Relaxed surfaces of CuMnS2 (I-42d)

Miller indices refer to the conventional cell with roughly a = 5.3 Å, c = 10.6 Å. A slab's termination, or an adsorbate's site, needn't be the most stable one. Unless it was free, the lattice is the bulk crystal's, which may come from another functional.

A (112) slab (16 Cu, 16 Mn and 32 S atoms, net moment 64 μB), relaxed in r2SCAN with the first 32 atoms held:
64
Lattice="7.5187 0 0 0 13.0948 0 0 0 24.3182" pbc="T T F"
S 3.717 2.116 10.218
S 5.682 5.39 10.218
S 3.717 8.663 10.218
S 5.682 11.937 10.218
S 0.043 2.165 10.288
S 1.837 5.439 10.288
S 0.043 8.712 10.288
S 1.837 11.986 10.288
Cu 1.88 1.043 11.022
Mn 5.639 1.043 11.022
Cu 0 4.317 11.022
Mn 3.759 4.317 11.022
Cu 1.88 7.591 11.022
Mn 5.639 7.591 11.022
Cu 0 10.864 11.022
Mn 3.759 10.864 11.022
S 1.922 1.001 13.296
S 7.476 4.275 13.296
S 1.922 7.548 13.296
S 7.476 10.822 13.296
S 5.596 1.05 13.366
S 3.802 4.324 13.366
S 5.596 7.597 13.366
S 3.802 10.871 13.366
Mn 1.88 3.202 14.1
Cu 5.639 3.202 14.1
Mn 0 6.476 14.1
Cu 3.759 6.476 14.1
Mn 1.88 9.749 14.1
Cu 5.639 9.749 14.1
Mn 0 13.023 14.1
Cu 3.759 13.023 14.1
S 1.906 3.244 7.319
S 5.64 3.204 7.34
S 3.759 6.478 7.34
S 7.493 6.517 7.319
S 1.906 9.791 7.319
S 5.64 9.751 7.34
S 3.759 13.025 7.34
S 7.492 13.065 7.319
Cu 3.769 2.103 7.915
Cu 5.63 5.377 7.915
Cu 3.769 8.65 7.915
Cu 5.63 11.924 7.915
Mn 7.511 2.165 7.961
Mn 1.888 5.438 7.961
Mn 7.511 8.712 7.961
Mn 1.888 11.986 7.961
Mn 3.896 1.96 15.885
Mn 5.511 5.23 15.917
Mn 3.896 8.504 15.884
Mn 5.514 11.778 15.924
Cu 0.074 1.928 16.435
Cu 1.822 5.203 16.431
Cu 0.073 8.476 16.433
Cu 1.826 11.748 16.432
S 1.938 3.038 16.503
S 7.473 6.309 16.504
S 1.938 9.584 16.503
S 7.478 12.857 16.504
S 5.758 3.072 16.575
S 3.65 6.356 16.581
S 5.757 9.618 16.575
S 3.651 12.906 16.578
